Relaxed structures from a DFT study of an N vacancy near the interface of Si3N4 on the polar faces of GaN

They can include metastable forms and reference structures, such as a clean host or a free molecule. Learned potentials proposed many of the starting structures, and made any amorphous part.

A periodic cell (Ga75H21N145Si50, net moment 1 μB), relaxed in HSE06:
291
Lattice="11.4786 0 0 -0.4415 11.4701 0 -0.2932 -0.2245 23.9293" pbc="T T T"
H 7.255 10.292 0.016
N 10.167 1.233 0.445
N 0.035 6.628 0.538
N 9.188 4.404 0.683
N 7 1.965 0.815
N 3.847 2.714 0.829
N 0.77 3.566 0.829
N 6.139 4.981 0.759
N 2.169 8.857 0.834
N 10.541 9.635 0.789
N 4.314 11.086 0.765
N 1.689 0.432 0.855
N 3.06 5.776 0.882
N 8.309 7.356 0.929
N 5.268 8.077 0.896
N 7.422 10.4 1.004
Ga 8.744 2.5 1.251
Ga 10.139 7.838 1.349
Ga 9.234 10.971 1.316
Ga 6.536 0.268 1.445
Ga 3.382 0.901 1.442
Ga 0.408 1.682 1.358
Ga 5.696 3.173 1.404
Ga 10.957 4.873 1.411
Ga 4.757 6.26 1.413
Ga 1.784 7.029 1.365
Ga 0.843 10.182 1.39
Ga 2.588 4.08 1.461
Ga 7.851 5.56 1.457
Ga 3.919 9.339 1.486
Ga 7.002 8.614 1.56
N 0.353 1.741 3.336
N 8.796 2.503 3.271
N 10.966 4.83 3.334
N 10.103 7.843 3.312
N 9.217 10.936 3.297
N 6.531 0.192 3.399
N 3.474 0.945 3.397
N 5.651 3.259 3.366
N 2.567 3.997 3.405
N 7.873 5.547 3.378
N 4.813 6.314 3.385
N 1.687 7.088 3.351
N 3.906 9.362 3.407
N 0.811 10.121 3.363
N 7 8.61 3.464
Ga 1.68 0.449 3.981
Ga 10.089 1.234 3.99
Ga 7.01 1.993 3.951
Ga 3.897 2.731 4.024
Ga 0.799 3.508 3.996
Ga 9.21 4.266 3.98
Ga 6.099 5.027 4.017
Ga 3.019 5.803 3.976
Ga -0.056 6.598 4.015
Ga 8.348 7.332 4.016
Ga 2.117 8.859 4.019
Ga 10.527 9.644 3.975
Ga 7.453 10.425 4.006
Ga 5.224 8.082 4.054
Ga 4.34 11.155 4.051
N 6.998 1.982 5.925
N 9.207 4.271 5.933
N 3.007 5.801 5.944
N 10.519 9.642 5.935
N 1.678 0.453 5.958
N 10.085 1.218 5.955
N 3.891 2.738 5.975
N 0.799 3.508 5.953
N 6.105 5.028 5.96
N -0.077 6.579 5.962
N 8.334 7.339 5.958
N 5.215 8.092 5.989
N 2.118 8.87 5.969
N 7.446 10.41 5.959
N 4.333 11.155 5.995
Ga 6.549 0.205 6.593
Ga 3.436 0.961 6.619
Ga 0.371 1.728 6.62
Ga 8.753 2.487 6.58
Ga 5.663 3.236 6.585
Ga 2.566 4.02 6.598
Ga 10.971 4.786 6.593
Ga 7.873 5.547 6.561
Ga 4.769 6.294 6.591
Ga 1.699 7.081 6.596
Ga 10.093 7.873 6.601
Ga 6.993 8.62 6.573
Ga 3.881 9.368 6.607
Ga 0.798 10.147 6.619
Ga 9.208 10.906 6.608
N 8.744 2.488 8.533
N 5.65 3.226 8.537
N 10.977 4.79 8.547
N 7.862 5.556 8.5
N 4.763 6.28 8.538
N 1.693 7.083 8.542
N 6.979 8.62 8.519
N 3.87 9.353 8.546
N 6.533 0.189 8.555
N 3.431 0.959 8.575
N 0.376 1.725 8.594
N 2.561 4.014 8.559
N 10.092 7.899 8.551
N 0.798 10.142 8.593
N 9.204 10.901 8.57
Ga 9.191 4.29 9.121
Ga 6.102 5.008 9.143
Ga 8.319 7.346 9.113
Ga 5.208 8.073 9.123
Ga 10.074 1.222 9.189
Ga 6.978 1.973 9.183
Ga 3.88 2.744 9.214
Ga 0.816 3.511 9.243
Ga 2.99 5.796 9.204
Ga -0.077 6.601 9.155
Ga 2.114 8.854 9.225
Ga 7.43 10.394 9.177
Ga 4.304 11.134 9.174
Ga 1.691 0.436 9.28
Ga 10.53 9.669 9.29
N 9.183 4.324 11.045
N 8.317 7.361 11.03
N 10.05 1.234 11.128
N 6.103 4.969 11.092
N -0.102 6.642 11.083
N 5.208 8.032 11.055
N 7.418 10.389 11.145
N 4.265 11.08 11.112
N 6.977 1.953 11.153
N 3.874 2.748 11.17
N 0.804 3.528 11.242
N 2.969 5.801 11.153
N 2.12 8.826 11.186
N 1.698 0.419 11.259
N 10.533 9.726 11.336
Ga 6.463 0.145 11.711
Ga 8.76 2.55 11.695
Ga 10.935 4.866 11.664
Ga 7.838 5.593 11.672
Ga 4.769 6.241 11.703
Ga 6.961 8.58 11.654
Ga 3.909 9.269 11.744
Ga 0.336 1.707 11.847
Ga 5.645 3.203 11.772
Ga 1.637 7.05 11.837
Ga 10.038 7.896 11.771
Ga 3.472 0.951 11.861
Ga 2.583 4.046 11.925
Ga 9.115 10.994 11.861
Ga 0.912 10.101 12.016
H 3.728 1.082 13.44
H 0.204 1.51 13.391
N 6.13 -0.011 13.55
N 8.963 2.925 13.548
N 6.91 8.257 13.528
N 10.753 5.221 13.601
N 8.014 5.698 13.588
N 4.982 6.08 13.598
N 9.866 7.817 13.702
N 4.027 8.657 13.744
N 2.93 4.262 13.802
N 1.325 7.154 13.761
N 9.06 -0.017 13.925
N 5.571 3.108 13.874
H -0.047 4.57 14.025
N 1.557 9.818 13.974
H 6.537 3.377 14.085
Si 9.129 4.55 14.071
Si 8.253 7.335 14.108
H 4.234 9.591 14.125
Si 5.457 7.588 14.195
Si -0.297 6.863 14.302
Si 4.533 4.625 14.358
H 0.438 2.663 14.461
Si 2.359 8.333 14.497
H 9.348 10.953 14.474
Si 5.638 1.311 14.591
Si 6.996 11.154 14.608
Si 8.865 1.694 14.713
N 0.538 3.408 15.152
N 7.288 1.345 15.282
Si 2.163 3.905 15.279
Si 0.917 10.606 15.279
N 1.531 0.815 15.517
N 9.186 4.322 15.74
N 10.707 10.631 15.751
N 4.699 0.443 15.902
N 10.111 1.828 15.921
N 3.367 2.735 15.85
N 5.765 7.625 15.896
N 6.705 10.117 15.907
N -0.457 6.845 16.043
N 4.684 4.832 16.083
Si 10.602 3.463 16.171
N 2.849 8.04 16.173
Si -0.082 0.807 16.31
Si 3.047 1.165 16.284
H 9.058 5.124 16.343
N 1.922 5.264 16.403
Si 7.239 8.494 16.366
Si 4.447 7.915 16.896
N 1.376 10.069 16.914
Si 5.352 10.82 16.9
H 6.417 2.053 17.041
Si 4.53 3.342 16.984
Si 9.773 7.747 16.967
Si 3.427 5.402 17.198
Si 0.459 5.778 17.154
Si -0.263 10.233 17.374
N 4.313 9.554 17.524
N 11.044 4.236 17.604
Si 2.574 9.157 17.605
N 5.697 2.35 17.703
N 2.635 1.354 17.932
H 6.81 6.062 17.855
N -0.09 0.353 18.041
N 9.386 6.495 18.089
N 4.08 6.695 18.094
N 7.137 8.739 18.125
N 10.463 8.945 18.061
N 6.891 0.104 18.153
N 3.496 4.011 18.198
H 2.144 0.596 18.376
N 0.615 6.743 18.595
H 8.739 2.149 18.713
Si 7.937 6.01 18.805
Si 2.683 2.734 18.938
Si 7.419 10.34 18.854
Si 5.937 1.266 19.125
N 9.661 2.22 19.13
Si 10.065 3.902 19.051
N 8.364 4.44 19.326
N 2.125 8.853 19.339
Si 10.387 0.703 19.438
Si 10.569 6.54 19.373
N 9.011 10.685 19.517
Si 6.526 8.121 19.699
Si 10.16 9.327 19.722
Si 4.292 6.278 19.815
N 5.003 -0.059 19.935
Si 1.617 7.266 19.937
N 1.301 3.034 19.955
N 3.812 2.308 20.134
N 10.931 4.994 20.071
N 5.442 4.904 20.171
N 6.412 2.481 20.34
N 2.581 5.863 20.264
N 7.508 6.858 20.263
N 9.911 7.786 20.346
N 4.917 7.928 20.254
N 6.666 9.751 20.291
Si 7.121 4.051 20.426
N 2.165 0.322 20.497
Si 1.129 4.664 20.601
Si 1.75 10.066 20.595
N 0.01 9.892 20.699
Si 3.799 0.74 20.788
Si 4.912 3.365 20.75
Si 4.811 9.743 20.783
Si 1.155 1.606 21.047
N 11.014 0.944 21.147
H -0.326 10.719 21.203
Si 8.7 7.373 21.479
H 0.193 8.228 21.527
N 0.718 7.355 21.555
N 3.175 9.889 21.663
Si 7.285 10.098 21.897
N 8.389 0.284 22.144
N 7.377 4.296 22.167
N 0.78 4.826 22.312
N 8.213 8.75 22.324
N 4.54 3.631 22.41
N 9.551 6.024 22.366
N 5.559 10.158 22.38
H 7.585 0.822 22.48
N 4.097 0.939 22.465
Si 9.822 1.261 22.507
N 1.695 2.306 22.531
N 10.133 3.033 22.526
H 5.509 6.116 22.56
Si -0.159 6.231 22.639
Si 8.979 4.393 22.837
Si 5.803 4.718 22.936
Si 4.08 10.83 22.943
Si 3.445 2.405 23.035
Si 0.392 3.35 23.036
H 1.928 8.631 23.743
H 10.177 9.393 23.699
H 7.964 7.287 23.849
H 5.016 7.903 23.808

A periodic cell (Ga75H21N145Si50, charge -1), relaxed in HSE06:
291
Lattice="11.4786 0 0 -0.4415 11.4701 0 -0.2932 -0.2245 23.9293" pbc="T T T"
H 7.253 10.297 0.01
N 10.169 1.233 0.447
N 0.039 6.625 0.54
N 9.19 4.402 0.682
N 7.003 1.965 0.816
N 3.851 2.714 0.823
N 0.774 3.563 0.827
N 6.143 4.982 0.754
N 2.169 8.856 0.829
N 10.541 9.633 0.784
N 4.32 11.086 0.76
N 1.69 0.431 0.854
N 3.062 5.775 0.884
N 8.309 7.356 0.925
N 5.269 8.077 0.889
N 7.422 10.401 0.999
Ga 8.748 2.499 1.247
Ga 10.14 7.835 1.342
Ga 9.234 10.971 1.31
Ga 6.537 0.268 1.441
Ga 3.385 0.901 1.433
Ga 0.408 1.682 1.356
Ga 5.698 3.175 1.397
Ga 10.959 4.872 1.405
Ga 4.761 6.258 1.406
Ga 1.784 7.027 1.361
Ga 0.842 10.181 1.384
Ga 2.59 4.077 1.455
Ga 7.854 5.559 1.451
Ga 3.92 9.34 1.479
Ga 7.003 8.615 1.552
N 0.35 1.74 3.334
N 8.794 2.503 3.268
N 10.963 4.829 3.33
N 1.684 7.087 3.347
N 10.1 7.843 3.307
N 9.214 10.936 3.293
N 6.528 0.192 3.395
N 3.471 0.945 3.391
N 5.647 3.259 3.361
N 2.563 3.996 3.401
N 7.871 5.546 3.374
N 4.81 6.314 3.379
N 3.901 9.362 3.401
N 0.807 10.12 3.358
N 6.996 8.61 3.457
Ga 7.006 1.994 3.947
Ga 1.677 0.449 3.978
Ga 10.086 1.234 3.988
Ga 3.894 2.73 4.02
Ga 0.796 3.507 3.995
Ga 9.207 4.265 3.977
Ga 6.096 5.026 4.012
Ga 3.015 5.802 3.971
Ga -0.06 6.597 4.012
Ga 8.344 7.332 4.011
Ga 5.22 8.082 4.048
Ga 2.113 8.858 4.015
Ga 10.523 9.643 3.971
Ga 7.45 10.425 4.002
Ga 4.336 11.156 4.046
N 6.991 1.983 5.92
N 9.2 4.271 5.929
N 2.997 5.801 5.938
N 10.511 9.642 5.929
N 1.67 0.453 5.954
N 10.077 1.218 5.951
N 3.882 2.738 5.971
N 0.79 3.508 5.951
N 6.096 5.027 5.952
N -0.085 6.578 5.957
N 8.325 7.339 5.951
N 5.205 8.092 5.982
N 2.107 8.869 5.963
N 7.438 10.41 5.953
N 4.324 11.157 5.988
Ga 6.54 0.205 6.591
Ga 3.427 0.961 6.619
Ga 0.363 1.729 6.622
Ga 8.745 2.487 6.58
Ga 5.654 3.237 6.585
Ga 2.557 4.02 6.6
Ga 10.962 4.787 6.595
Ga 7.865 5.546 6.558
Ga 4.759 6.292 6.587
Ga 1.689 7.08 6.597
Ga 10.085 7.873 6.599
Ga 6.984 8.619 6.569
Ga 3.87 9.369 6.601
Ga 0.788 10.146 6.62
Ga 9.2 10.906 6.608
N 6.519 0.19 8.549
N 8.732 2.489 8.53
N 5.638 3.226 8.533
N 10.964 4.792 8.545
N 7.849 5.553 8.492
N 4.748 6.275 8.527
N 1.678 7.084 8.54
N 10.079 7.9 8.543
N 6.964 8.62 8.508
N 3.852 9.356 8.535
N 3.418 0.959 8.572
N 0.362 1.727 8.593
N 2.547 4.014 8.558
N 0.782 10.142 8.59
N 9.194 10.901 8.566
Ga 9.177 4.292 9.129
Ga 6.09 5.01 9.147
Ga 8.307 7.344 9.11
Ga 5.188 8.072 9.111
Ga 10.06 1.222 9.194
Ga 6.966 1.974 9.186
Ga 3.868 2.744 9.217
Ga 2.975 5.797 9.208
Ga -0.094 6.603 9.164
Ga 2.099 8.855 9.229
Ga 7.418 10.394 9.174
Ga 4.292 11.133 9.175
Ga 1.676 0.435 9.282
Ga 0.802 3.514 9.25
Ga 10.515 9.665 9.3
N 9.165 4.327 11.047
N 8.3 7.359 11.014
N 5.172 8.029 11.028
N 10.032 1.235 11.129
N 6.087 4.971 11.089
N -0.126 6.646 11.086
N 7.403 10.389 11.131
N 4.251 11.078 11.109
N 6.964 1.955 11.151
N 3.86 2.747 11.169
N 0.786 3.531 11.245
N 2.946 5.802 11.152
N 2.097 8.828 11.184
N 1.679 0.417 11.255
N 10.513 9.722 11.336
Ga 6.931 8.571 11.631
Ga 6.452 0.142 11.709
Ga 8.745 2.556 11.706
Ga 10.914 4.874 11.68
Ga 7.82 5.606 11.697
Ga 4.75 6.244 11.703
Ga 3.888 9.264 11.749
Ga 0.32 1.708 11.848
Ga 5.632 3.204 11.777
Ga 1.611 7.053 11.848
Ga 10.002 7.892 11.805
Ga 3.455 0.948 11.862
Ga 2.568 4.046 11.931
Ga 9.098 10.991 11.866
Ga 0.89 10.099 12.028
H 3.687 1.063 13.435
H 0.192 1.509 13.391
N 6.14 -0.006 13.547
N 6.849 8.252 13.464
N 8.95 2.932 13.559
N 10.73 5.233 13.609
N 7.983 5.707 13.595
N 4.947 6.083 13.592
N 9.819 7.821 13.718
N 3.989 8.661 13.736
N 2.925 4.246 13.804
N 1.296 7.164 13.764
N 9.07 -0.02 13.919
N 5.57 3.102 13.872
H -0.068 4.587 14.036
N 1.531 9.827 13.983
H 6.537 3.38 14.075
Si 9.101 4.568 14.081
H 4.202 9.59 14.125
Si 8.174 7.368 14.194
Si 5.431 7.597 14.191
Si -0.335 6.886 14.325
Si 4.529 4.625 14.356
H 0.432 2.672 14.464
Si 2.333 8.336 14.507
H 9.353 10.947 14.469
Si 5.657 1.304 14.602
Si 7.006 11.13 14.606
Si 8.869 1.691 14.716
N 0.534 3.419 15.152
N 7.298 1.331 15.29
Si 2.162 3.901 15.286
Si 0.917 10.624 15.295
N 1.528 0.836 15.519
N 9.182 4.337 15.751
N 10.718 10.637 15.797
N 4.714 0.431 15.9
N 10.112 1.836 15.926
N 3.373 2.728 15.855
N 5.74 7.632 15.879
N 6.745 10.082 15.895
N 4.692 4.823 16.081
N -0.443 6.868 16.064
Si 10.598 3.477 16.173
N 2.834 8.055 16.183
Si -0.08 0.82 16.329
Si 3.057 1.156 16.287
H 9.079 5.153 16.343
Si 7.356 8.411 16.291
N 1.933 5.259 16.408
Si 4.453 7.92 16.887
N 1.42 10.126 16.931
Si 5.391 10.783 16.886
H 6.426 2.038 17.028
Si 4.541 3.335 16.982
Si 9.773 7.85 16.997
Si 0.464 5.797 17.148
Si 3.439 5.401 17.197
Si -0.219 10.258 17.417
N 4.326 9.552 17.533
N 11.051 4.24 17.607
Si 2.59 9.171 17.609
N 5.713 2.34 17.696
N 2.661 1.354 17.938
H 6.839 6.069 17.856
N 6.918 0.085 18.145
N -0.069 0.385 18.065
N 9.421 6.527 18.106
N 4.085 6.696 18.094
N 7.134 8.706 18.108
N 10.598 8.953 18.149
N 3.516 4.009 18.202
H 2.19 0.591 18.394
N 0.649 6.723 18.611
H 8.739 2.162 18.737
Si 7.973 6.033 18.8
Si 7.445 10.303 18.831
Si 2.695 2.738 18.938
Si 5.97 1.251 19.111
N 9.663 2.229 19.148
Si 10.075 3.914 19.051
N 8.376 4.451 19.318
Si 10.389 0.709 19.446
Si 10.591 6.555 19.377
N 2.134 8.862 19.352
N 9.031 10.677 19.527
Si 6.535 8.113 19.677
Si 4.303 6.281 19.812
Si 10.207 9.338 19.768
N 5.024 -0.055 19.935
Si 1.639 7.265 19.941
N 1.309 3.037 19.952
N 10.94 5 20.081
N 3.808 2.318 20.151
N 5.455 4.906 20.172
N 6.424 2.484 20.326
N 2.603 5.862 20.28
N 7.521 6.859 20.269
N 4.929 7.925 20.26
N 6.682 9.743 20.282
Si 7.13 4.062 20.41
N 9.939 7.791 20.376
N 2.182 0.321 20.498
Si 1.138 4.668 20.597
Si 1.767 10.066 20.614
Si 4.927 3.364 20.744
Si 3.817 0.744 20.783
Si 4.833 9.738 20.776
N 0.036 9.891 20.787
Si 1.169 1.608 21.04
N 11.026 0.95 21.152
H -0.292 10.722 21.285
Si 8.71 7.376 21.479
N 0.744 7.349 21.572
H 0.229 8.23 21.552
N 3.196 9.889 21.669
Si 7.302 10.094 21.884
N 8.403 0.284 22.141
N 7.386 4.293 22.161
N 0.791 4.822 22.315
N 8.225 8.75 22.335
N 4.555 3.629 22.409
N 9.558 6.022 22.374
N 5.58 10.16 22.377
H 7.595 0.82 22.471
N 4.112 0.939 22.464
Si 9.832 1.263 22.5
N 1.705 2.304 22.531
N 10.14 3.033 22.53
H 5.522 6.119 22.559
Si -0.15 6.227 22.633
Si 8.986 4.394 22.831
Si 5.815 4.718 22.926
Si 4.099 10.83 22.935
Si 3.456 2.406 23.025
Si 0.401 3.348 23.031
H 1.927 8.627 23.738
H 10.172 9.39 23.695
H 7.967 7.29 23.845
H 5.017 7.903 23.801

A periodic cell (Ga75H21N145Si50, charge -2, net moment 1 μB), relaxed in HSE06:
291
Lattice="11.4786 0 0 -0.4415 11.4701 0 -0.2932 -0.2245 23.9293" pbc="T T T"
H 7.252 10.292 0.005
N 10.173 1.23 0.432
N 0.043 6.626 0.527
N 9.189 4.402 0.672
N 1.692 0.43 0.843
N 7.001 1.963 0.802
N 3.85 2.714 0.819
N 0.773 3.563 0.821
N 6.145 4.979 0.751
N 2.17 8.856 0.824
N 10.542 9.632 0.778
N 4.32 11.084 0.755
N 3.063 5.774 0.873
N 8.309 7.357 0.918
N 5.269 8.075 0.884
N 7.422 10.399 0.994
Ga 8.747 2.496 1.247
Ga 10.142 7.834 1.342
Ga 9.236 10.971 1.309
Ga 6.539 0.269 1.442
Ga 3.384 0.899 1.434
Ga 0.408 1.678 1.353
Ga 5.699 3.171 1.399
Ga 10.958 4.872 1.405
Ga 4.76 6.257 1.408
Ga 1.785 7.026 1.36
Ga 0.842 10.181 1.384
Ga 2.589 4.079 1.455
Ga 7.856 5.56 1.451
Ga 3.92 9.338 1.478
Ga 7.002 8.614 1.553
N 0.35 1.739 3.33
N 8.791 2.504 3.264
N 10.963 4.827 3.328
N 1.684 7.086 3.343
N 10.1 7.843 3.305
N 9.213 10.936 3.29
N 6.527 0.192 3.393
N 3.47 0.945 3.388
N 5.646 3.258 3.359
N 2.563 3.996 3.398
N 7.87 5.548 3.371
N 4.809 6.312 3.378
N 3.901 9.362 3.398
N 0.807 10.12 3.355
N 6.994 8.61 3.456
Ga 1.676 0.448 3.98
Ga 10.084 1.235 3.986
Ga 7.007 1.994 3.953
Ga 3.893 2.73 4.022
Ga 0.794 3.506 3.996
Ga 9.206 4.265 3.979
Ga 6.097 5.025 4.014
Ga 3.014 5.802 3.975
Ga -0.061 6.595 4.011
Ga 8.345 7.332 4.013
Ga 2.112 8.857 4.016
Ga 10.521 9.643 3.973
Ga 7.451 10.425 4.005
Ga 4.336 11.155 4.046
Ga 5.219 8.081 4.05
N 6.989 1.982 5.925
N 9.2 4.27 5.933
N 2.998 5.799 5.942
N 10.512 9.641 5.932
N 1.671 0.452 5.956
N 10.077 1.218 5.952
N 3.883 2.738 5.973
N 0.791 3.507 5.954
N 6.096 5.026 5.955
N -0.084 6.577 5.958
N 8.324 7.338 5.954
N 5.205 8.091 5.984
N 2.108 8.868 5.964
N 7.437 10.409 5.957
N 4.324 11.156 5.989
Ga 6.54 0.205 6.595
Ga 3.427 0.96 6.621
Ga 0.362 1.727 6.624
Ga 8.745 2.487 6.582
Ga 5.654 3.236 6.588
Ga 2.556 4.019 6.603
Ga 10.962 4.786 6.597
Ga 7.865 5.545 6.562
Ga 4.759 6.291 6.589
Ga 1.688 7.08 6.598
Ga 10.085 7.872 6.599
Ga 6.984 8.619 6.572
Ga 3.87 9.369 6.603
Ga 0.788 10.147 6.622
Ga 9.201 10.906 6.609
N 8.731 2.49 8.536
N 5.636 3.228 8.54
N 7.847 5.554 8.499
N 4.746 6.276 8.533
N 1.677 7.084 8.544
N 10.078 7.9 8.547
N 6.962 8.62 8.515
N 3.851 9.357 8.54
N 6.517 0.191 8.556
N 3.417 0.96 8.578
N 0.362 1.727 8.6
N 2.546 4.014 8.564
N 10.964 4.793 8.552
N 0.782 10.143 8.597
N 9.192 10.902 8.571
Ga 9.177 4.292 9.13
Ga 6.089 5.011 9.149
Ga 8.306 7.345 9.112
Ga 5.187 8.073 9.113
Ga 10.059 1.222 9.196
Ga 6.965 1.974 9.188
Ga 3.866 2.744 9.22
Ga 2.973 5.797 9.209
Ga -0.095 6.604 9.165
Ga 2.097 8.855 9.23
Ga 7.417 10.395 9.176
Ga 4.29 11.134 9.178
Ga 1.675 0.437 9.287
Ga 0.8 3.514 9.253
Ga 10.514 9.665 9.3
N 8.3 7.359 11.02
N 5.172 8.03 11.033
N 10.033 1.236 11.136
N 9.164 4.328 11.054
N 6.086 4.972 11.095
N -0.127 6.648 11.092
N 7.403 10.389 11.138
N 4.25 11.078 11.116
N 6.963 1.955 11.157
N 3.86 2.748 11.176
N 2.945 5.802 11.157
N 2.097 8.828 11.19
N 1.682 0.42 11.268
N 0.786 3.532 11.254
N 10.515 9.723 11.345
Ga 6.931 8.572 11.632
Ga 6.452 0.141 11.709
Ga 8.745 2.556 11.707
Ga 10.914 4.874 11.679
Ga 7.819 5.606 11.698
Ga 4.749 6.244 11.702
Ga 3.887 9.264 11.749
Ga 5.632 3.206 11.775
Ga 1.611 7.054 11.849
Ga 10.001 7.895 11.806
Ga 3.458 0.95 11.867
Ga 0.319 1.709 11.853
Ga 2.567 4.047 11.931
Ga 9.1 10.99 11.865
Ga 0.889 10.101 12.028
H 3.71 1.075 13.444
H 0.188 1.521 13.399
N 6.138 -0.007 13.55
N 6.848 8.252 13.468
N 8.946 2.933 13.565
N 10.727 5.234 13.613
N 7.981 5.707 13.601
N 4.946 6.082 13.595
N 9.817 7.82 13.725
N 3.988 8.658 13.742
N 2.925 4.247 13.807
N 1.295 7.164 13.769
N 9.065 -0.015 13.931
N 5.569 3.103 13.878
H -0.069 4.588 14.035
N 1.537 9.825 13.992
H 6.536 3.379 14.08
Si 9.099 4.569 14.084
H 4.201 9.588 14.128
Si 8.173 7.369 14.195
Si 5.429 7.596 14.191
Si -0.336 6.886 14.327
Si 4.529 4.624 14.356
H 0.43 2.675 14.46
Si 2.332 8.334 14.51
H 9.349 10.95 14.476
Si 5.648 1.304 14.598
Si 7.002 11.134 14.61
Si 8.863 1.692 14.72
N 0.534 3.417 15.154
N 7.29 1.334 15.294
Si 2.163 3.9 15.286
Si 0.92 10.623 15.298
N 1.528 0.835 15.518
N 9.182 4.339 15.755
N 10.72 10.637 15.799
N 4.71 0.429 15.902
N 10.11 1.837 15.929
N 3.371 2.727 15.857
N 5.737 7.631 15.881
N 6.74 10.083 15.896
N 4.693 4.822 16.081
N -0.439 6.867 16.065
Si 10.598 3.476 16.172
N 2.832 8.053 16.189
Si -0.08 0.821 16.326
Si 3.056 1.155 16.287
H 9.086 5.158 16.343
Si 7.352 8.411 16.288
N 1.934 5.257 16.41
Si 4.452 7.919 16.889
N 1.423 10.132 16.936
Si 5.388 10.784 16.886
H 6.423 2.034 17.021
Si 4.542 3.334 16.98
Si 9.777 7.853 16.994
Si 0.466 5.796 17.148
Si 3.441 5.399 17.197
Si -0.216 10.261 17.419
N 4.326 9.551 17.535
N 11.053 4.24 17.605
Si 2.59 9.17 17.611
N 5.713 2.339 17.693
N 2.66 1.354 17.937
H 6.843 6.07 17.85
N 6.918 0.086 18.143
N -0.068 0.388 18.063
N 9.424 6.529 18.103
N 4.086 6.694 18.093
N 7.137 8.705 18.105
N 10.604 8.954 18.15
N 3.518 4.008 18.201
H 2.193 0.59 18.396
N 0.651 6.723 18.609
H 8.736 2.165 18.736
Si 7.975 6.034 18.796
Si 7.446 10.303 18.827
Si 2.697 2.738 18.936
Si 10.076 3.915 19.048
Si 5.97 1.252 19.108
N 9.662 2.23 19.143
N 8.377 4.452 19.312
Si 10.39 0.711 19.443
Si 10.593 6.556 19.375
N 2.135 8.861 19.351
N 9.032 10.678 19.52
Si 6.537 8.113 19.675
Si 4.304 6.28 19.81
Si 10.208 9.339 19.766
N 5.023 -0.054 19.929
N 1.31 3.037 19.946
Si 1.641 7.264 19.94
N 3.811 2.317 20.146
N 10.941 5 20.076
N 5.456 4.905 20.165
N 6.426 2.485 20.32
N 2.605 5.861 20.277
N 7.522 6.858 20.265
N 4.93 7.924 20.257
N 6.682 9.744 20.276
Si 7.131 4.064 20.407
N 9.939 7.792 20.372
N 2.183 0.321 20.492
Si 1.138 4.667 20.595
Si 1.767 10.066 20.613
Si 4.928 3.364 20.741
Si 3.817 0.744 20.78
Si 4.833 9.741 20.773
N 0.036 9.892 20.786
Si 1.169 1.608 21.036
N 11.028 0.95 21.142
H -0.292 10.726 21.28
Si 8.712 7.375 21.477
H 0.232 8.228 21.547
N 0.746 7.348 21.562
N 3.197 9.89 21.664
Si 7.302 10.097 21.879
N 8.402 0.285 22.128
N 7.386 4.295 22.154
N 0.792 4.821 22.308
N 8.224 8.752 22.324
N 4.556 3.628 22.403
N 9.56 6.021 22.365
N 5.579 10.163 22.368
H 7.597 0.818 22.473
N 4.113 0.939 22.459
Si 9.835 1.26 22.5
N 1.707 2.305 22.522
N 10.141 3.034 22.518
H 5.522 6.113 22.551
Si -0.148 6.228 22.632
Si 8.987 4.393 22.828
Si 5.816 4.715 22.928
Si 4.099 10.831 22.936
Si 3.456 2.406 23.025
Si 0.4 3.347 23.029
H 1.927 8.627 23.734
H 10.176 9.39 23.688
H 7.964 7.29 23.839
H 5.016 7.899 23.796
